Orthorhombic Hf2Te2HF3 from first principles

Hf2Te2HF3 was modelled from HfTeF2 (P4/mmm; itself a randomly generated crystal) by replacing 25% of the F by H in an ordered pattern.

How was it computed?
The geometry is from PBEsol (VASP, 520 eV cutoff) under symmetry constraints. Single-point runs followed with the hybrid HSE06 (VASP). Values from the machine-learned potential PET-MAD-S 1.6 follow a separate relaxation.

Computing times, on virtual CPUs of a shared server
Method | k-points | One run
PBEsol (VASP) | 7×7×7 | 4.3 min on 2 CPUs
HSE06 (VASP) | 4×4×4 | 7.8 min on 8 CPUs
PET-MAD-S 1.6 | n/a | under 1 s on 1 CPU
One run is the wall time to compute the 8-atom cell from scratch, at fixed geometry with those k-points, plus any analysis of its bands, orbitals and charges, which differs between methods.

Spin-orbit coupling is left out of the properties listed below, though the crystal holds Te.

What does the calculation predict?
Method | Band gap (eV) | Formation energy (eV/atom) | Volume per atom (Å³) | Bulk modulus (GPa)
PBEsol | 0.04 | −1.855 | 22.53 | n/a
HSE06 | 0.49 | n/a | n/a | n/a
PET-MAD-S 1.6 | n/a | −2.014 | 23.44 | 67

The PBEsol gap is so narrow that the bands may be crossed or inverted.

What is known of its stability?
At 0 K, PET-MAD-S 1.6 finds no imaginary vibration in a supercell of 64 atoms. Its PBEsol energy of mixing from HfTeF2 and HfTeH2 in the P4/mmm structure is +9 meV/atom.

Where are the atoms?
The crystal is orthorhombic (Fmmm). Its primitive cell in JSON:
{"lattice_angstrom": [[-4.0977, 4.0341, 0.0], [4.0977, 4.0341, 0.0], [0.0, -4.0341, -5.4517]], "species": ["H", "F", "F", "F", "Te", "Te", "Hf", "Hf"], "fractional": [[0.5, 0.0, 0.5], [0.0, 0.5, 0.5], [0.0, 0.0, 0.5], [0.5, 0.5, 0.5], [0.0, 0.5, 0.0], [0.5, 0.0, 0.0], [0.7455, 0.2455, 0.5], [0.2545, 0.7545, 0.5]]}